Relaxed surfaces of ZrTaSi (I4/mmm)

Miller indices refer to the conventional cell with roughly a = 3.9 Å, c = 14.1 Å. A slab's termination, or an adsorbate's site, needn't be the most stable one. Unless it was free, the lattice is the bulk crystal's, which may come from another functional.

A (114) slab (10 Si, 10 Ta and 10 Zr atoms), relaxed in r2SCAN:
30
Lattice="5.4335 0 0 2.7167 9.1589 0 0 0 24.6662" pbc="T T F"
Zr 5.433 3.966 7.691
Si 2.717 4.494 7.809
Ta 4.082 6.821 8.017
Ta 6.785 6.821 8.017
Si 5.433 9.112 8.006
Zr 5.433 0.41 8.573
Zr 2.717 2.239 9.634
Si 5.433 2.741 10.068
Ta 4.077 5.153 10.152
Ta 6.79 5.153 10.152
Si 2.717 7.499 10.243
Zr 5.433 8.04 10.643
Zr 5.433 0.632 11.873
Si 2.717 1.158 12.248
Ta 1.358 3.518 12.333
Ta 4.075 3.518 12.333
Si 5.433 5.878 12.418
Zr 2.717 6.404 12.793
Zr 5.433 8.154 14.023
Si 2.717 8.696 14.423
Ta 1.361 1.883 14.514
Ta 4.073 1.883 14.514
Si 2.717 4.295 14.598
Zr 5.433 4.797 15.033
Zr 2.717 6.626 16.093
Ta 1.365 0.215 16.649
Ta 4.068 0.215 16.649
Si 5.433 7.083 16.661
Si 5.433 2.542 16.857
Zr 2.717 3.07 16.976

A (107) slab (12 Si, 12 Ta and 12 Zr atoms), relaxed in r2SCAN with the first 13 atoms held:
36
Lattice="3.842 0 0 -1.921 15.3358 0 0 0 27.6535" pbc="T T F"
Ta 0 2.036 11.98
Zr 1.921 6.663 12.427
Si 0 4.658 12.765
Ta 1.921 0.352 12.903
Si 1.921 11.382 13.041
Zr 0 9.376 13.379
Ta 1.921 14.003 13.827
Zr 1.921 3.295 14.274
Si 0 1.289 14.612
Ta 0 12.319 14.75
Si 1.921 8.013 14.889
Zr 0 6.007 15.226
Ta 1.921 10.634 15.674
Si 0 6.335 7.564
Zr 1.921 4.418 7.96
Ta 0 8.922 8.51
Ta 1.921 7.222 9.214
Si 0 2.863 9.311
Zr 1.921 0.903 9.837
Ta 0 5.485 10.174
Zr 1.921 9.968 10.634
Si 0 8.065 10.957
Ta 1.921 3.747 11.053
Si 1.921 14.744 11.168
Zr 0 12.719 11.592
Zr 0 15.284 16.037
Si 1.921 13.26 16.49
Ta 0 8.93 16.581
Si 1.921 4.577 16.791
Zr 0 2.657 16.954
Ta 1.921 7.159 17.474
Zr 0 11.77 17.81
Si 1.921 9.8 18.299
Ta 0 5.45 18.56
Zr 0 8.255 19.669
Si 1.921 6.419 20.046

A (116) slab (12 Si, 12 Ta and 12 Zr atoms), relaxed in r2SCAN:
36
Lattice="5.4335 0 0 0 10.9904 0 0 0 26.1718" pbc="T T F"
Zr 0 3.363 7.743
Si 2.717 3.785 7.946
Ta 1.35 6.041 8.595
Ta 4.084 6.041 8.595
Si 0 8.293 9.036
Zr 2.717 1.33 9.426
Zr 2.717 8.612 9.69
Si 0 1.662 9.804
Ta 1.361 3.987 10.376
Ta 4.072 3.987 10.376
Si 2.717 6.258 10.922
Zr 0 10.16 11.134
Zr 0 6.689 11.397
Si 2.717 10.601 11.606
Ta 1.365 1.934 12.176
Ta 4.068 1.934 12.176
Si 0 4.236 12.728
Zr 2.717 8.161 12.97
Zr 2.717 4.664 13.202
Si 0 8.589 13.444
Ta 1.365 10.89 13.996
Ta 4.068 10.89 13.996
Si 2.717 2.223 14.565
Zr 0 6.136 14.774
Zr 0 2.665 15.038
Si 2.717 6.566 15.25
Ta 1.361 8.838 15.795
Ta 4.072 8.838 15.795
Si 0 0.172 16.367
Zr 2.717 4.213 16.481
Zr 2.717 0.504 16.746
Si 0 4.532 17.135
Ta 1.35 6.783 17.577
Ta 4.084 6.783 17.577
Si 2.717 9.039 18.226
Zr 0 9.461 18.429

A (103) slab (20 Si, 20 Ta and 20 Zr atoms), relaxed in r2SCAN:
60
Lattice="3.842 0 0 0 18.7164 0 0 0 30.1353" pbc="T T F"
Ta 0 1.297 7.697
Si 0 17.282 7.837
Si 1.921 7.781 7.909
Ta 0 9.293 8.849
Zr 0 6.12 8.943
Ta 1.921 0.034 9.015
Zr 1.921 15.552 8.955
Zr 1.921 3.153 9.221
Zr 0 12.614 9.23
Si 1.921 10.867 10.073
Si 0 1.535 10.279
Ta 1.921 8.207 10.52
Ta 0 17.557 10.56
Si 1.921 5.469 10.83
Si 0 14.826 10.824
Zr 1.921 13.085 11.893
Zr 0 3.763 11.96
Ta 0 6.987 12.054
Zr 0 10.245 12.091
Ta 1.921 16.33 12.051
Zr 1.921 0.867 12.194
Si 1.921 8.543 13.227
Si 0 17.871 13.259
Ta 1.921 5.811 13.573
Ta 0 15.145 13.552
Si 0 12.431 13.845
Si 1.921 3.1 13.882
Zr 0 1.388 14.967
Zr 1.921 10.738 14.971
Ta 0 4.641 15.08
Ta 1.921 13.97 15.055
Zr 0 7.873 15.165
Zr 1.921 17.222 15.169
Si 1.921 6.179 16.29
Si 0 15.51 16.253
Ta 1.921 3.465 16.583
Ta 0 12.8 16.562
Si 1.921 0.74 16.877
Si 0 10.067 16.908
Zr 0 17.744 17.941
Zr 1.921 8.366 18.045
Ta 0 2.28 18.085
Ta 1.921 11.624 18.081
Zr 0 5.526 18.243
Zr 1.921 14.847 18.175
Si 1.921 3.784 19.311
Si 0 13.141 19.305
Ta 1.921 1.053 19.576
Ta 0 10.404 19.615
Si 1.921 17.075 19.856
Si 0 7.743 20.062
Zr 1.921 5.996 20.906
Zr 0 15.457 20.914
Ta 0 18.576 21.12
Zr 0 3.059 21.18
Zr 1.921 12.49 21.192
Ta 1.921 9.318 21.287
Si 0 10.829 22.227
Si 1.921 1.328 22.299
Ta 1.921 17.314 22.438

A (105) slab (10 Si, 10 Ta and 10 Zr atoms), relaxed in r2SCAN with the first 11 atoms held:
30
Lattice="3.842 0 0 -1.921 12.1087 0 0 0 27.4496" pbc="T T F"
Si 0 1.697 12.179
Zr 1.921 9.049 12.292
Ta 0 4.408 12.555
Zr 0 11.875 12.819
Si 0 7.118 12.931
Ta 1.921 2.884 13.725
Si 1.921 10.758 14.518
Zr 1.921 6.001 14.631
Ta 0 1.36 14.895
Zr 0 8.827 15.158
Si 0 4.071 15.271
Si 0 7.881 7.606
Zr 1.921 6.115 8.248
Ta 1.921 9.075 8.916
Si 0 4.795 9.815
Zr 1.921 12.091 10.084
Ta 0 7.546 10.256
Si 0 10.21 10.527
Zr 1.921 2.814 10.554
Ta 1.921 5.927 11.4
Ta 0 11.948 16.07
Si 1.921 7.675 16.825
Zr 1.921 2.96 16.925
Ta 1.921 10.357 17.193
Zr 0 5.836 17.436
Si 0 0.99 17.662
Ta 0 8.787 18.408
Zr 0 11.764 19.225
Ta 1.921 7.225 19.374
Si 1.921 9.923 19.904

A (106) slab (20 Si, 20 Ta and 20 Zr atoms), relaxed in r2SCAN with the first 26 atoms held:
60
Lattice="3.842 0 0 0 27.3652 0 0 0 27.5999" pbc="T T F"
Si 0 0.423 11.641
Si 1.921 21.061 11.819
Zr 1.921 25.81 12.113
Ta 0 3.092 12.247
Ta 0 16.774 12.247
Zr 1.921 7.738 12.381
Si 1.921 12.487 12.676
Si 0 5.76 12.854
Zr 0 10.509 13.148
Ta 1.921 1.473 13.282
Ta 1.921 15.156 13.282
Zr 0 19.803 13.417
Si 0 24.552 13.711
Si 1.921 17.824 13.889
Zr 1.921 22.573 14.183
Ta 0 13.538 14.318
Ta 0 27.22 14.318
Zr 1.921 4.502 14.452
Si 1.921 9.251 14.746
Si 0 2.523 14.924
Zr 0 7.273 15.218
Ta 1.921 11.919 15.353
Ta 1.921 25.602 15.353
Zr 0 16.566 15.487
Si 0 21.315 15.781
Si 1.921 14.588 15.959
Si 0 7.005 7.6
Zr 1.921 5.198 8.101
Si 1.921 19.048 8.644
Ta 1.921 8.071 9.015
Zr 0 17.23 9.123
Si 0 3.747 9.57
Ta 0 20.116 10.068
Zr 1.921 1.816 10.2
Ta 0 6.439 10.217
Zr 1.921 10.967 10.433
Si 1.921 15.769 10.573
Si 0 9.062 10.723
Ta 1.921 4.731 11.226
Zr 0 13.753 11.161
Ta 1.921 18.479 11.248
Zr 0 22.982 11.481
Zr 1.921 19.429 16.215
Ta 0 10.273 16.393
Ta 0 23.932 16.364
Zr 1.921 1.256 16.461
Si 1.921 5.97 16.781
Si 0 26.621 17.047
Zr 0 4.091 17.232
Ta 1.921 8.597 17.388
Zr 0 13.193 17.411
Ta 1.921 22.273 17.446
Si 1.921 11.273 18.07
Ta 0 20.629 18.266
Ta 0 6.929 18.463
Zr 1.921 25.172 18.497
Si 0 23.28 19.033
Ta 1.921 5.282 19.281
Zr 0 9.812 19.524
Si 1.921 7.926 20.049

A (302) slab (32 Si, 32 Ta and 32 Zr atoms), relaxed in r2SCAN:
96
Lattice="3.842 0 0 0 44.4052 0 0 0 25.207" pbc="T T F"
Ta 0 0.391 7.61
Zr 1.921 2.743 7.923
Si 1.921 5.626 7.979
Zr 0 25.163 8.036
Si 0 27.879 8.036
Ta 0 7.546 8.066
Ta 1.921 29.784 8.141
Si 1.921 9.439 8.319
Si 0 31.671 8.383
Zr 1.921 12.289 8.708
Zr 0 34.517 8.736
Ta 0 14.839 8.807
Ta 1.921 37.041 8.836
Zr 1.921 17.345 9.111
Zr 0 39.585 9.131
Si 0 42.461 9.147
Si 1.921 20.245 9.196
Ta 0 22.133 9.263
Ta 1.921 0.01 9.393
Si 1.921 24.078 9.53
Si 0 1.958 9.653
Zr 0 4.747 9.818
Zr 1.921 26.944 9.888
Ta 1.921 7.365 10.01
Ta 0 29.585 10.078
Zr 0 9.966 10.281
Zr 1.921 32.194 10.343
Si 0 12.737 10.525
Si 1.921 34.965 10.558
Ta 1.921 14.672 10.673
Ta 0 36.909 10.699
Si 0 16.613 10.838
Si 1.921 38.85 10.856
Zr 0 19.403 11.032
Zr 1.921 41.634 11.08
Ta 1.921 22.025 11.23
Ta 0 44.226 11.303
Zr 0 24.652 11.518
Zr 1.921 2.438 11.594
Si 1.921 5.269 11.785
Si 0 27.474 11.862
Ta 0 7.2 11.962
Ta 1.921 29.418 12.029
Si 1.921 9.127 12.133
Si 0 31.342 12.196
Zr 1.921 11.921 12.385
Zr 0 34.149 12.413
Ta 0 14.51 12.592
Ta 1.921 36.742 12.615
Zr 1.921 17.103 12.794
Zr 0 39.331 12.822
Si 1.921 19.91 13.011
Si 0 42.125 13.074
Ta 0 21.834 13.178
Ta 1.921 44.052 13.245
Si 1.921 23.778 13.345
Si 0 1.578 13.422
Zr 0 4.409 13.613
Zr 1.921 26.6 13.689
Ta 1.921 7.026 13.904
Ta 0 29.227 13.977
Zr 0 9.618 14.127
Zr 1.921 31.849 14.175
Si 0 12.402 14.351
Si 1.921 34.639 14.369
Ta 1.921 14.343 14.508
Ta 0 36.58 14.534
Si 0 16.287 14.649
Si 1.921 38.515 14.682
Zr 0 19.059 14.864
Zr 1.921 41.286 14.926
Ta 1.921 21.667 15.129
Ta 0 43.887 15.197
Zr 0 24.308 15.319
Zr 1.921 2.1 15.389
Si 1.921 4.888 15.554
Si 0 27.174 15.677
Ta 0 6.837 15.814
Ta 1.921 29.119 15.944
Si 0 31.007 16.011
Si 1.921 8.791 16.06
Zr 1.921 11.667 16.076
Zr 0 33.907 16.096
Ta 0 14.211 16.371
Ta 1.921 36.413 16.4
Zr 1.921 16.735 16.471
Zr 0 38.963 16.499
Si 1.921 19.581 16.824
Si 0 41.813 16.888
Ta 0 21.468 17.066
Ta 1.921 43.706 17.141
Si 0 1.221 17.228
Si 1.921 23.373 17.171
Zr 1.921 26.09 17.171
Zr 0 4.103 17.284
Ta 1.921 6.455 17.597

A (2 1 11) slab (20 Si, 20 Ta and 20 Zr atoms), relaxed in r2SCAN with the first 25 atoms held:
60
Lattice="8.591 0 0 2.5773 11.9862 0 0 0 26.5285" pbc="T T F"
Ta 6.014 9.483 11.15
Zr 2.577 5.841 11.628
Si 5.155 6.929 11.63
Si 0.859 1.405 11.728
Zr 3.436 2.493 11.729
Ta 8.591 10.16 11.679
Ta 2.577 10.837 12.207
Zr 7.732 7.196 12.685
Si 10.309 8.284 12.687
Ta 5.155 11.515 12.736
Si 6.014 2.759 12.785
Zr 8.591 3.848 12.786
Ta 5.155 0.206 13.264
Zr 4.296 8.55 13.742
Si 6.873 9.639 13.744
Ta 7.732 0.883 13.793
Si 2.577 4.114 13.842
Zr 5.155 5.202 13.843
Ta 1.718 1.561 14.321
Ta 4.296 2.238 14.85
Zr 9.45 9.905 14.799
Si 3.436 10.993 14.801
Si 7.732 5.469 14.899
Zr 1.718 6.557 14.9
Ta 6.873 2.915 15.378
Si 8.596 7.823 7.526
Zr 2.467 8.882 7.752
Ta 7.725 5.309 8.197
Si 5.117 9.22 8.507
Ta 1.646 5.963 8.569
Zr 7.727 10.232 8.663
Ta 4.243 6.683 9.07
Si 3.443 4.192 9.505
Ta 6.857 7.4 9.526
Si 10.299 10.668 9.608
Zr 0.837 3.259 9.674
Zr 4.31 11.659 9.73
Ta 9.433 8.067 10.137
Si 4.309 0.035 10.63
Zr 6.009 4.54 10.589
Si 8.575 5.576 10.641
Ta 3.429 8.77 10.627
Zr 6.901 1.146 10.732
Zr 5.993 11.283 15.775
Si 6.007 0.385 15.894
Ta 0.866 3.581 15.856
Si 4.368 6.849 15.917
Zr 6.98 7.845 15.922
Ta 3.442 4.37 16.396
Zr 8.576 0.723 16.804
Zr 3.477 9.182 16.844
Si 2.588 1.737 16.917
Ta 6.014 5.055 17.059
Si 9.576 8.162 17.068
Ta 8.797 5.666 17.406
Zr 5.15 2.199 17.864
Si 7.77 3.205 17.985
Ta 2.854 6.45 17.999
Zr 1.835 3.535 18.789
Si 4.286 4.505 18.988

A (103) slab (10 Si, 10 Ta and 10 Zr atoms), relaxed in r2SCAN with the first 14 atoms held:
30
Lattice="3.842 0 0 -1.921 9.3582 0 0 0 29.8219" pbc="T T F"
Zr 0 3.747 11.942
Ta 0 6.992 12.041
Zr 1.921 0.879 12.139
Si 1.921 8.528 13.241
Ta 1.921 5.809 13.554
Si 1.921 3.091 13.867
Zr 0 1.381 14.969
Ta 0 4.626 15.068
Zr 0 7.871 15.166
Si 1.921 6.162 16.268
Ta 1.921 3.443 16.581
Si 1.921 0.725 16.895
Zr 1.921 8.373 17.997
Ta 0 2.26 18.095
Ta 0 1.284 7.663
Si 1.921 7.9 7.823
Zr 0 6.178 8.919
Ta 1.921 0.03 8.986
Zr 1.921 3.161 9.182
Si 0 1.541 10.238
Ta 1.921 8.204 10.538
Si 1.921 5.465 10.805
Zr 0 5.516 18.222
Si 1.921 3.779 19.291
Ta 1.921 1.035 19.609
Si 0 7.739 20.019
Zr 1.921 6.009 20.885
Zr 0 3.104 21.17
Ta 1.921 9.296 21.265
Si 1.921 1.442 22.225
